Relaxed structures from a DFT study of these cases:
- MoCl5 adsorbed on a full inhibitor layer of acetylacetone (enol) (bound by Hacac + OH* → C5H7O2* + H2O; 2.8 per nm²) on wurtzite CoO(0001) with 5.7 bridging OH per nm² (a model of cobalt's native oxide)
- the reaction MoCl5 → MoCl4* + Cl* at a full inhibitor layer of acetylacetone (enol) (bound by Hacac + OH* → C5H7O2* + H2O; 2.8 per nm²) on wurtzite CoO(0001) with 5.7 bridging OH per nm² (a model of cobalt's native oxide)
- the reaction [C5H7O2]* + MoCl5 → Cl* + [C5H7O2]MoCl4* at a full inhibitor layer of acetylacetone (enol) (bound by Hacac + OH* → C5H7O2* + H2O; 2.8 per nm²) on wurtzite CoO(0001) with 5.7 bridging OH per nm² (a model of cobalt's native oxide)
- MoCl5 adsorbed on a full inhibitor layer of acetylacetone (enol) (bound by Hacac + OH* → C5H7O2* + H2O; 2.8 per nm²), less one molecule per cell, on wurtzite CoO(0001) with 5.7 bridging OH per nm² (a model of cobalt's native oxide)
- the reaction MoCl5 → MoCl4* + Cl* at a full inhibitor layer of acetylacetone (enol) (bound by Hacac + OH* → C5H7O2* + H2O; 2.8 per nm²), less one molecule per cell, on wurtzite CoO(0001) with 5.7 bridging OH per nm² (a model of cobalt's native oxide)
- the reaction [C5H7O2]* + MoCl5 → Cl* + [C5H7O2]MoCl4* at a full inhibitor layer of acetylacetone (enol) (bound by Hacac + OH* → C5H7O2* + H2O; 2.8 per nm²), less one molecule per cell, on wurtzite CoO(0001) with 5.7 bridging OH per nm² (a model of cobalt's native oxide)

They can include metastable forms and reference structures, such as a clean host or a free molecule. Learned potentials proposed many of the starting structures, and made any amorphous part.

A slab (C20Co48H40O60), relaxed in r2SCAN+rVV10 with the first 40 atoms held:
168
Lattice="12.7368 0 0 -6.3684 11.0304 0 0 0 25" pbc="T T F"
H 1.754 0.906 6.001
H 8.122 0.905 6.001
H 0.161 3.662 6
H 6.529 3.664 6.001
H -1.429 6.42 6.001
H 4.937 6.42 6.001
H -3.023 9.176 6.001
H 3.343 9.177 6.001
O 1.616 0.841 6.953
O 7.983 0.842 6.953
O 4.662 0.851 7.036
O 11.029 0.853 7.035
O 0.023 3.599 6.952
O 3.07 3.609 7.035
O 6.391 3.6 6.953
O 9.437 3.61 7.036
O -1.568 6.356 6.953
O 1.477 6.366 7.035
O 4.799 6.357 6.953
O 7.845 6.368 7.035
O -3.161 9.113 6.953
O -0.115 9.124 7.035
O 3.206 9.114 6.953
O 6.253 9.125 7.036
Co -0.131 1.685 7.573
Co 6.237 1.686 7.574
Co -1.722 4.443 7.574
Co 4.645 4.444 7.574
Co -3.314 7.199 7.574
Co 3.053 7.201 7.574
Co -4.906 9.958 7.574
Co 1.461 9.959 7.574
Co 3.227 1.888 7.74
Co 9.595 1.89 7.74
Co 1.635 4.645 7.739
Co 8.002 4.647 7.74
Co 0.044 7.403 7.741
Co 6.411 7.405 7.739
Co -1.549 10.16 7.74
Co 4.818 10.162 7.739
O -0.012 1.892 9.53
O 4.725 4.547 9.52
O -1.663 4.594 9.504
O -3.281 7.326 9.525
O 3.099 7.339 9.544
O 1.586 10.146 9.5
O -4.808 10.166 9.522
O 6.337 1.809 9.569
O 3.229 1.801 9.701
O 9.556 1.813 9.682
O 1.592 4.595 9.711
O 7.872 4.629 9.677
O 0.01 7.314 9.679
O 6.325 7.368 9.681
O -1.632 10.113 9.684
O 4.734 10.13 9.681
Co -1.672 6.429 10.142
Co 4.697 6.389 10.138
Co 1.553 0.967 10.23
Co -0.078 3.722 10.228
Co 9.485 3.69 10.244
Co -3.261 9.156 10.166
Co 0.019 9.206 10.188
Co 3.114 9.179 10.207
Co 7.934 0.906 10.259
Co 11.183 0.955 10.331
Co 6.296 3.655 10.26
Co 6.358 9.237 10.257
Co 4.8 0.901 10.423
Co 3.182 3.649 10.36
Co 1.579 6.42 10.43
Co 7.903 6.453 10.401
O 4.724 6.268 12.059
O -1.607 6.414 12.055
O -3.228 9.046 12.101
O 0.09 9.23 12.112
O 3.148 9.151 12.14
O 8.054 0.802 12.211
O 1.566 0.994 12.186
O 6.315 3.61 12.207
O 9.353 3.631 12.152
O -0.181 3.835 12.165
O 6.373 9.276 12.223
O 11.262 0.949 12.286
O 3.17 3.551 12.301
O 4.837 0.801 12.448
O 7.828 6.499 12.357
O 1.548 6.434 12.451
Co -4.721 10.141 12.615
Co 6.173 7.388 12.742
Co 6.477 1.782 12.793
Co -1.818 4.627 12.787
Co 3.27 7.34 12.801
Co -0.097 7.408 12.754
Co -1.593 9.908 12.832
Co 9.572 1.815 12.929
Co 0.036 2.02 12.91
Co 4.728 10.115 12.898
Co 1.532 4.496 13.008
Co 4.742 4.504 12.969
Co -3.153 7.274 12.966
Co 1.636 10.045 12.998
Co 3.168 1.739 13.095
Co 7.879 4.576 13.059
O 4.762 8.146 14.034
O 9.547 5.48 14.093
O -1.552 8.226 14.063
O -3.713 10.784 14.234
O 7.795 2.434 14.272
O 0.976 3.088 14.314
O 3.305 5.238 14.315
O 3.391 10.754 14.344
O 10.606 2.653 14.458
O 6.126 5.077 14.462
H 1.714 2.754 14.836
O 0.779 9.859 14.798
H -3.055 5.441 15.043
H 4.738 7.858 14.953
H -1.234 8.409 14.951
O 3.553 2.225 15.072
H 7.428 9.019 15.327
H -3.67 8.397 15.439
H 11.861 0.383 15.532
C 3.416 5.654 15.507
C -3.795 10.508 15.477
C 7.884 2.387 15.551
C 5.917 5.561 15.625
H 1.61 6.75 15.634
C 3.53 10.558 15.596
C 10.329 2.871 15.674
C -4.349 9.163 15.834
H 6.222 1.127 15.912
H 7.806 6.474 15.875
H 5.879 2.835 16.029
C 1.194 9.822 15.997
H -0.973 4.357 16.146
C 3.376 1.7 16.213
C 9.061 2.664 16.25
H 1.489 5.088 16.188
C 4.649 5.844 16.16
C 2.129 5.975 16.21
C 4.898 10.769 16.184
C 6.623 2.076 16.283
H 5.411 9.806 16.266
H -0.413 2.738 16.428
C 2.489 10.134 16.428
C 2.964 0.378 16.464
C -1.287 3.382 16.536
C 7.134 5.837 16.455
H 7.672 4.902 16.637
H -0.042 8.316 16.876
H -4.473 9.025 16.908
H -0.762 9.928 16.855
C 0.172 9.381 17.017
H 11.208 0.174 17.184
H 4.11 3.487 17.164
H 4.617 6.216 17.176
H 2.273 6.316 17.234
H 8.993 2.711 17.329
H 6.757 2.025 17.363
C 3.538 2.597 17.416
H 6.897 6.314 17.405
H 2.851 0.079 17.499
H 2.702 10.047 17.486
H -1.576 3.48 17.582
H 2.544 2.917 17.748
H 0.508 9.53 18.042
H 4.005 2.068 18.248

A slab (C20Cl5Co48H40MoO60, net moment 1.1 μB), relaxed in r2SCAN+rVV10 with the first 40 atoms held:
174
Lattice="12.7368 0 0 -6.3684 11.0304 0 0 0 27.5" pbc="T T F"
H 1.754 0.906 6
H 8.122 0.905 6.001
H 0.161 3.662 6
H 6.529 3.664 6.001
H -1.429 6.42 6.001
H 4.937 6.42 6
H -3.023 9.176 6.001
H 3.343 9.177 6.001
O 1.616 0.841 6.953
O 7.983 0.842 6.953
O 4.662 0.851 7.036
O 11.029 0.853 7.035
O 0.023 3.599 6.952
O 3.07 3.609 7.035
O 6.391 3.6 6.953
O 9.437 3.61 7.036
O -1.568 6.356 6.953
O 1.477 6.366 7.035
O 4.799 6.357 6.953
O 7.845 6.368 7.035
O -3.161 9.113 6.953
O -0.115 9.124 7.035
O 3.206 9.114 6.953
O 6.253 9.125 7.036
Co -0.131 1.685 7.573
Co 6.237 1.686 7.574
Co -1.722 4.443 7.574
Co 4.645 4.444 7.574
Co -3.314 7.199 7.574
Co 3.053 7.201 7.574
Co -4.906 9.958 7.574
Co 1.461 9.959 7.574
Co 3.227 1.888 7.74
Co 9.595 1.89 7.74
Co 1.635 4.645 7.739
Co 8.002 4.647 7.74
Co 0.044 7.403 7.741
Co 6.411 7.405 7.739
Co -1.549 10.16 7.74
Co 4.818 10.162 7.739
O -0.071 1.886 9.535
O 4.718 4.533 9.525
O -1.637 4.607 9.506
O -3.227 7.328 9.51
O 3.122 7.313 9.52
O -4.833 10.148 9.512
O 1.576 10.121 9.514
O 6.315 1.819 9.564
O 3.205 1.799 9.683
O 9.545 1.824 9.684
O 1.562 4.581 9.701
O 7.892 4.612 9.677
O 0.021 7.343 9.684
O 6.321 7.371 9.67
O -1.584 10.122 9.692
O 4.745 10.134 9.678
Co 4.712 6.373 10.141
Co -3.243 9.18 10.099
Co 3.136 9.152 10.148
Co 7.912 0.909 10.23
Co 1.524 0.966 10.17
Co -0.088 3.713 10.249
Co -1.627 6.437 10.181
Co 6.297 3.654 10.277
Co 9.515 3.7 10.276
Co 7.926 6.457 10.333
Co 0.024 9.194 10.312
Co 6.348 9.222 10.313
Co 4.767 0.92 10.447
Co 11.141 0.937 10.387
Co 3.156 3.636 10.385
Co 1.586 6.415 10.432
O 4.767 6.249 12.031
O 3.179 9.034 12.045
O -3.266 9.118 12.012
O 1.507 0.96 12.072
O -0.177 3.741 12.141
O -1.599 6.389 12.056
O 8.009 0.827 12.181
O 6.372 3.626 12.231
O 9.499 3.659 12.175
O 7.893 6.537 12.246
O 11.164 0.821 12.349
O 3.156 3.533 12.297
O 0.096 9.208 12.256
O 6.365 9.204 12.265
O 4.777 0.848 12.438
O 1.606 6.413 12.379
Co -4.755 10.163 12.606
Co 6.44 1.793 12.784
Co -0.025 1.925 12.85
Co 3.277 7.264 12.829
Co 6.212 7.298 12.846
Co -1.651 9.958 12.823
Co 1.712 10.033 12.836
Co 4.739 4.495 12.935
Co -3.164 7.341 12.889
Co 9.556 1.815 12.983
Co 7.963 4.615 13.029
Co -1.712 4.654 12.964
Co -0.106 7.363 13.035
Co 4.698 9.972 12.998
Co 1.548 4.504 13.124
Co 3.045 1.76 13.297
O 9.518 5.56 14.04
O -1.814 8.308 13.968
O 1.319 2.683 14.104
O 4.735 8.073 14.054
O 6.263 5.377 14.22
O -3.869 10.912 14.245
O 8.015 2.464 14.306
O 3.107 10.39 14.306
O 10.883 2.619 14.413
O 3.416 5.141 14.373
Cl -0.149 5.587 14.663
H 5.954 0.66 14.82
H -1.683 8.235 14.946
H -3.017 5.614 14.98
H 4.589 7.944 15.001
H 1.184 2.7 15.054
H 7.028 9.294 15.114
O 3.843 2.157 15.181
O 0.842 8.836 15.171
H -1.436 10.272 15.195
C 6.122 5.66 15.476
C -4.211 10.783 15.485
C -0.596 10.872 15.531
H 11.468 0.234 15.601
C 8.149 2.725 15.562
C 3.667 5.2 15.628
H 7.866 6.853 15.581
C 3.067 10.606 15.577
C 10.655 2.82 15.658
H 6.028 2.878 15.778
H -4.183 8.73 15.831
C -4.93 9.53 15.849
C 0.623 10.07 15.761
C 9.372 2.936 16.205
C 4.925 5.531 16.162
C 7.338 6.133 16.206
C 3.427 1.724 16.292
H 1.72 5.612 16.344
C 1.858 10.615 16.281
C 4.366 10.803 16.265
H -0.218 2.09 16.402
C 6.916 2.767 16.396
H -0.379 3.854 16.406
H 2.165 3.928 16.38
H 8.036 5.309 16.374
H 5.47 0.296 16.475
C 2.511 0.659 16.465
C -0.909 2.917 16.588
C 2.542 4.936 16.559
H 4.722 9.805 16.551
H -5.36 9.566 16.848
Cl -1.565 8.323 16.943
H 6.831 1.831 16.952
H 6.963 3.56 17.14
H 8.204 0.204 17.168
H 10.626 0.341 17.187
H 4.954 5.711 17.227
H 7.094 6.584 17.166
Mo 0.958 8.576 17.178
H 9.315 3.112 17.271
H 4.509 3.232 17.396
Cl 3.236 7.972 17.425
H 2.232 0.417 17.482
C 3.963 2.312 17.573
H -1.214 2.897 17.633
H 2.815 5.053 17.602
H 4.623 1.584 18.055
H 3.146 2.497 18.272
Cl 0.519 6.662 18.486
Cl 0.427 10.062 18.89

A slab (C20Cl5Co48H40MoO60, net moment 1 μB), relaxed in r2SCAN+rVV10 with the first 40 atoms held:
174
Lattice="12.7368 0 0 -6.3684 11.0304 0 0 0 27.5" pbc="T T F"
H 1.754 0.906 6
H 8.122 0.905 6.001
H 0.161 3.662 6
H 6.529 3.664 6.001
H -1.429 6.42 6.001
H 4.937 6.42 6
H -3.023 9.176 6.001
H 3.343 9.177 6.001
O 1.616 0.841 6.953
O 7.983 0.842 6.953
O 4.662 0.851 7.036
O 11.029 0.853 7.035
O 0.023 3.599 6.952
O 3.07 3.609 7.035
O 6.391 3.6 6.953
O 9.437 3.61 7.036
O -1.568 6.356 6.953
O 1.477 6.366 7.035
O 4.799 6.357 6.953
O 7.845 6.368 7.035
O -3.161 9.113 6.953
O -0.115 9.124 7.035
O 3.206 9.114 6.953
O 6.253 9.125 7.036
Co -0.131 1.685 7.573
Co 6.237 1.686 7.574
Co -1.722 4.443 7.574
Co 4.645 4.444 7.574
Co -3.314 7.199 7.574
Co 3.053 7.201 7.574
Co -4.906 9.958 7.574
Co 1.461 9.959 7.574
Co 3.227 1.888 7.74
Co 9.595 1.89 7.74
Co 1.635 4.645 7.739
Co 8.002 4.647 7.74
Co 0.044 7.403 7.741
Co 6.411 7.405 7.739
Co -1.549 10.16 7.74
Co 4.818 10.162 7.739
O -0.079 1.891 9.541
O 4.722 4.534 9.531
O -1.653 4.601 9.51
O -3.255 7.35 9.51
O 3.179 7.328 9.509
O 1.544 10.107 9.525
O -4.797 10.179 9.497
O 6.303 1.829 9.565
O 3.232 1.811 9.694
O 9.536 1.818 9.683
O 1.571 4.535 9.694
O 7.878 4.614 9.681
O 0.022 7.336 9.692
O 6.341 7.371 9.673
O -1.577 10.116 9.7
O 4.747 10.148 9.678
Co -3.24 9.191 10.122
Co 3.132 9.169 10.139
Co 7.895 0.91 10.208
Co 1.538 0.994 10.17
Co -1.662 6.44 10.152
Co 4.745 6.363 10.154
Co 6.378 9.245 10.24
Co -0.099 3.715 10.259
Co 6.291 3.653 10.307
Co 9.495 3.693 10.277
Co 1.632 6.389 10.307
Co 0.008 9.19 10.346
Co 11.135 0.952 10.385
Co 3.18 3.637 10.418
Co 7.935 6.447 10.359
Co 4.777 0.91 10.47
O -3.295 9.154 12.024
O 1.515 1.03 12.086
O 4.824 6.251 12.058
O -1.656 6.435 12.055
O 3.16 9.083 12.066
O 7.965 0.827 12.154
O 9.445 3.636 12.179
O -0.2 3.796 12.169
O 6.386 9.275 12.188
O 3.189 3.589 12.344
O 6.344 3.619 12.261
O 1.73 6.369 12.255
O 7.892 6.531 12.287
O 0.053 9.12 12.339
O 11.149 0.871 12.364
O 4.786 0.802 12.47
Co -4.759 10.229 12.625
Co 0.009 7.198 12.683
Co 6.242 7.391 12.745
Co 6.413 1.78 12.827
Co 3.342 7.293 12.785
Co 1.677 10.047 12.806
Co -0.035 1.973 12.853
Co -1.768 4.657 12.933
Co -3.197 7.387 12.949
Co -1.691 9.921 12.922
Co 4.711 10.027 12.894
Co 9.499 1.788 13.011
Co 4.762 4.53 13.045
Co 1.566 4.535 13.099
Co 7.939 4.601 13.057
Co 3.037 1.789 13.271
O 4.78 8.19 13.997
O 1.293 2.764 14.124
O 9.529 5.522 14.068
O -2.176 8.484 14.202
O 7.919 2.359 14.323
O -3.851 10.969 14.252
O 10.771 2.663 14.425
O 6.3 5.245 14.374
O 2.875 10.593 14.41
O 3.436 5.32 14.463
Cl -0.079 5.846 14.601
H -1.611 8.044 14.846
H 4.77 7.934 14.927
H 0.19 9.086 14.871
H -3.038 5.514 15.014
H 11.561 0.161 15.132
O 3.856 2.257 15.091
H 1.21 2.796 15.08
H 7.217 9.275 15.247
H 0.532 10.782 15.2
C -4.043 10.792 15.515
C 8.042 2.517 15.596
C 6.177 5.715 15.562
C 3.275 10.303 15.599
C 10.537 2.803 15.672
C 3.666 5.681 15.667
H 8.04 6.709 15.728
C 0.218 9.844 15.663
H 5.968 2.884 15.829
H -3.931 8.726 15.772
C -4.683 9.506 15.916
C 4.689 10.684 15.959
H -0.788 9.946 16.068
C 3.451 1.868 16.224
C 9.259 2.739 16.248
C 4.948 5.946 16.186
H 5.26 9.798 16.238
H -0.54 3.982 16.272
C 7.43 6.023 16.318
H 1.902 6.711 16.274
H -0.293 2.241 16.441
C 6.791 2.461 16.403
H 8.02 5.112 16.449
C 2.72 0.683 16.471
H 1.844 4.986 16.52
H 6.53 1.419 16.615
C -1.022 3.047 16.57
C 2.501 5.854 16.589
C 2.56 9.659 16.608
C 1.187 9.391 16.704
H 11.054 0.315 16.828
H -5.009 9.499 16.955
H 4.281 3.623 17.157
H 4.988 6.276 17.216
Cl -1.886 7.26 17.182
H 9.206 2.852 17.323
H 7.235 6.463 17.294
C 3.75 2.717 17.432
H 6.897 2.968 17.361
H 2.498 0.452 17.505
H 3.129 9.394 17.493
H -1.305 3.111 17.619
H 2.811 6.007 17.621
O 0.776 8.738 17.716
H 2.817 2.981 17.936
H 4.339 2.15 18.156
Mo -1.003 8.541 18.848
Cl -0.973 10.819 18.871
Cl -2.967 8.433 20.078
Cl 0.277 7.423 20.318

A slab (C20Co48H40O60), relaxed in r2SCAN+rVV10 with the first 40 atoms held:
168
Lattice="12.7368 0 0 -6.3684 11.0304 0 0 0 25" pbc="T T F"
H 1.754 0.906 6.001
H 8.122 0.905 6.001
H 0.161 3.662 6
H 6.529 3.664 6.001
H -1.429 6.42 6.001
H 4.937 6.42 6.001
H -3.023 9.176 6.001
H 3.343 9.177 6.001
O 1.616 0.841 6.953
O 7.983 0.842 6.953
O 4.662 0.851 7.036
O 11.029 0.853 7.035
O 0.023 3.599 6.952
O 3.07 3.609 7.035
O 6.391 3.6 6.953
O 9.437 3.61 7.036
O -1.568 6.356 6.953
O 1.477 6.366 7.035
O 4.799 6.357 6.953
O 7.845 6.368 7.035
O -3.161 9.113 6.953
O -0.115 9.124 7.035
O 3.206 9.114 6.953
O 6.253 9.125 7.036
Co -0.131 1.685 7.573
Co 6.237 1.686 7.574
Co -1.722 4.443 7.574
Co 4.645 4.444 7.574
Co -3.314 7.199 7.574
Co 3.053 7.201 7.574
Co -4.906 9.958 7.574
Co 1.461 9.959 7.574
Co 3.227 1.888 7.74
Co 9.595 1.89 7.74
Co 1.635 4.645 7.739
Co 8.002 4.647 7.74
Co 0.044 7.403 7.741
Co 6.411 7.405 7.739
Co -1.549 10.16 7.74
Co 4.818 10.162 7.739
O -0.041 1.871 9.542
O 4.718 4.547 9.519
O -1.666 4.595 9.504
O -3.27 7.335 9.519
O 3.096 7.312 9.533
O -4.786 10.175 9.515
O 1.593 10.157 9.505
O 6.32 1.829 9.563
O 3.219 1.807 9.702
O 9.574 1.814 9.685
O 1.578 4.587 9.711
O 7.884 4.626 9.68
O 0.02 7.34 9.685
O 6.336 7.364 9.677
O -1.605 10.116 9.696
O 4.759 10.138 9.678
Co -1.661 6.436 10.127
Co 4.706 6.389 10.134
Co 3.142 9.16 10.133
Co 7.926 0.94 10.226
Co 1.543 0.974 10.232
Co -0.088 3.707 10.229
Co -3.245 9.163 10.162
Co 0.036 9.215 10.234
Co 6.385 9.235 10.242
Co 6.295 3.671 10.265
Co 9.492 3.685 10.267
Co 4.791 0.913 10.427
Co 11.17 0.942 10.389
Co 3.175 3.653 10.367
Co 1.572 6.411 10.434
Co 7.92 6.455 10.396
O 4.74 6.288 12.048
O -1.583 6.412 12.033
O -3.228 9.053 12.096
O 3.194 9.076 12.059
O 7.986 0.897 12.181
O 1.532 1.007 12.186
O 9.357 3.612 12.177
O 6.308 3.656 12.213
O -0.202 3.793 12.165
O 0.136 9.255 12.187
O 6.406 9.269 12.195
O 3.164 3.569 12.309
O 7.869 6.508 12.346
O 4.805 0.819 12.449
O 11.195 0.876 12.364
O 1.531 6.417 12.448
Co -4.712 10.159 12.621
Co 6.207 7.383 12.735
Co 6.42 1.844 12.814
Co -1.816 4.631 12.766
Co 3.264 7.294 12.829
Co -0.098 7.406 12.782
Co -1.621 9.921 12.814
Co 1.752 10.101 12.769
Co -0.018 1.979 12.945
Co 4.734 10.036 12.906
Co 9.523 1.807 13.017
Co 1.507 4.479 13.012
Co 4.729 4.537 12.971
Co -3.112 7.276 12.981
Co 3.13 1.76 13.122
Co 7.894 4.599 13.068
O 4.774 8.193 14.001
O -3.15 5.472 14.094
O -1.561 8.223 14.059
O -3.707 10.846 14.231
O 7.78 2.514 14.33
O 0.954 3.069 14.305
O 3.304 5.308 14.311
O 6.138 5.217 14.396
H -0.14 10.194 14.364
O 2.92 10.647 14.38
O 10.628 2.509 14.529
H 1.649 2.738 14.881
H 4.738 7.991 14.941
H -2.971 5.46 15.038
H -1.241 8.208 14.98
O 3.559 2.286 15.086
H 7.177 0.281 15.335
H 7.372 9.117 15.329
H -3.72 8.489 15.432
C 0.165 10.441 15.385
H 5.249 10.619 15.393
C 3.433 5.608 15.542
C 3.15 10.113 15.543
C -3.837 10.591 15.479
C 7.87 2.65 15.606
C 5.94 5.69 15.568
C 10.369 2.793 15.735
H 5.753 2.852 15.738
H 7.768 6.731 15.73
C -4.4 9.253 15.83
H -0.752 10.651 15.941
H 1.578 6.553 16.03
C 0.846 9.24 15.996
H 1.575 4.801 16.139
C 4.679 5.873 16.15
C 3.35 1.772 16.228
H -0.737 4.055 16.225
C 2.257 9.313 16.232
C 4.492 10.414 16.156
C 9.075 2.816 16.29
C 2.177 5.691 16.344
C 7.168 6.058 16.344
C 6.596 2.645 16.395
O 0.139 8.283 16.36
C 2.885 0.467 16.47
H -0.431 2.368 16.524
H 7.786 5.172 16.511
C -1.197 3.141 16.61
H 10.764 0.281 16.775
H 4.829 9.603 16.803
H 6.442 1.664 16.851
H -4.519 9.11 16.903
H 2.641 8.713 17.049
H 6.626 3.373 17.206
H 4.102 3.545 17.185
H 4.66 6.189 17.186
H 6.939 6.53 17.298
C 3.539 2.652 17.438
H 9.003 2.982 17.358
H 2.363 5.782 17.414
H 2.748 0.171 17.501
H -1.484 3.283 17.651
H 2.554 2.959 17.804
H 4.028 2.11 18.249

A slab (C15Cl5Co48H34MoO59, net moment 1 μB), relaxed in r2SCAN+rVV10 with the first 40 atoms held:
162
Lattice="12.7368 0 0 -6.3684 11.0304 0 0 0 27.5" pbc="T T F"
H 1.754 0.906 6
H 8.122 0.905 6.001
H 0.161 3.662 6
H 6.529 3.664 6.001
H -1.429 6.42 6.001
H 4.937 6.42 6
H -3.023 9.176 6.001
H 3.343 9.177 6.001
O 1.616 0.841 6.953
O 7.983 0.842 6.953
O 4.662 0.851 7.036
O 11.029 0.853 7.035
O 0.023 3.599 6.952
O 3.07 3.609 7.035
O 6.391 3.6 6.953
O 9.437 3.61 7.036
O -1.568 6.356 6.953
O 1.477 6.366 7.035
O 4.799 6.357 6.953
O 7.845 6.368 7.035
O -3.161 9.113 6.953
O -0.115 9.124 7.035
O 3.206 9.114 6.953
O 6.253 9.125 7.036
Co -0.131 1.685 7.573
Co 6.237 1.686 7.574
Co -1.722 4.443 7.574
Co 4.645 4.444 7.574
Co -3.314 7.199 7.574
Co 3.053 7.201 7.574
Co -4.906 9.958 7.574
Co 1.461 9.959 7.574
Co 3.227 1.888 7.74
Co 9.595 1.89 7.74
Co 1.635 4.645 7.739
Co 8.002 4.647 7.74
Co 0.044 7.403 7.741
Co 6.411 7.405 7.739
Co -1.549 10.16 7.74
Co 4.818 10.162 7.739
O -0.024 1.843 9.53
O 6.383 1.814 9.546
O -1.684 4.618 9.517
O 4.75 4.558 9.508
O 3.107 7.337 9.531
O -3.275 7.38 9.531
O -4.815 10.142 9.532
O 1.517 10.115 9.527
O 3.205 1.769 9.692
O 9.547 1.863 9.713
O 1.58 4.6 9.677
O 7.907 4.608 9.694
O 0.027 7.311 9.687
O 6.31 7.368 9.666
O -1.614 10.079 9.685
O 4.694 10.16 9.669
Co -1.663 6.461 10.144
Co 6.304 3.645 10.239
Co -0.08 3.697 10.159
Co 4.691 6.394 10.151
Co -3.259 9.199 10.22
Co 3.091 9.178 10.189
Co 6.31 9.244 10.227
Co 1.532 0.932 10.255
Co 4.831 0.89 10.32
Co 7.954 0.884 10.277
Co 3.177 3.654 10.252
Co 7.901 6.462 10.321
Co -0.008 9.16 10.319
Co 11.156 0.965 10.383
Co 9.514 3.714 10.377
Co 1.6 6.413 10.429
O -0.126 3.744 12.064
O 4.759 6.259 12.059
O -1.676 6.561 12.067
O 3.133 9.1 12.101
O 8.08 0.751 12.228
O 1.588 0.94 12.225
O 3.175 3.569 12.18
O 6.281 3.57 12.19
O -3.204 9.229 12.193
O 6.287 9.251 12.164
O 4.932 0.839 12.314
O 11.223 0.932 12.338
O 9.435 3.807 12.33
O 7.821 6.52 12.296
O -0.06 9.112 12.264
O 1.638 6.357 12.414
Co -4.835 10.125 12.719
Co 3.27 1.754 12.782
Co 6.555 1.78 12.835
Co -1.631 4.729 12.777
Co 3.279 7.306 12.824
Co -3.259 7.389 12.776
Co 6.157 7.393 12.808
Co 0.022 1.983 12.946
Co 4.718 4.516 12.948
Co 7.778 4.654 12.894
Co -1.588 10.036 12.934
Co 4.668 10.075 12.929
Co 9.573 1.838 13.046
Co 1.559 4.43 12.969
Co -0.037 7.247 12.993
Co 1.617 9.972 13
O 4.717 8.122 14.051
O 7.898 2.393 14.271
O 0.966 3.084 14.291
O 6.259 5.214 14.315
O -0.655 5.73 14.271
O 3.239 10.667 14.344
O 3.394 4.985 14.409
O 10.715 2.696 14.494
O 1.143 8.735 14.521
O -2.911 6.822 14.688
H 1.644 2.679 14.847
H -0.112 5.151 14.821
H -1.996 6.412 14.76
O -2.002 9.984 14.826
H 4.715 7.948 14.998
Cl -4.982 9.663 14.958
Cl 3.601 1.703 15.101
C 7.95 2.62 15.545
C 6.083 5.576 15.539
H -3.059 7.383 15.472
C 3.6 5.232 15.644
C 3.364 10.385 15.594
H 11.51 0.557 15.685
H 5.871 3.006 15.748
C 10.419 2.993 15.693
C 1.417 8.822 15.769
H 8.16 5.446 16.016
H -0.247 3.257 16.141
H 1.528 5.451 16.09
H 7.475 7.065 16.051
C 9.121 2.928 16.226
C 4.841 5.596 16.182
H 0.095 7.196 16.177
Mo -2.942 10.444 16.22
H 6.4 1.45 16.329
C 6.675 2.506 16.285
C 7.28 6.017 16.306
C 2.451 9.602 16.305
C 4.587 10.883 16.303
H 5.256 10.048 16.531
C -1.212 3.428 16.613
C 2.432 5.076 16.567
C 0.551 8.036 16.7
H 2.286 4.008 16.761
H -1.331 4.491 16.845
H -0.255 8.69 17.048
H 4.858 5.835 17.237
H 10.693 0.318 17.255
H 6.737 2.88 17.305
H 9.02 3.142 17.282
H 7.126 5.965 17.382
Cl -3.117 8.395 17.371
H 2.606 9.529 17.374
Cl 1.764 0.554 17.471
H 2.588 5.58 17.52
H -1.266 2.889 17.561
H 1.093 7.695 17.581
Cl 5.055 0.002 17.759
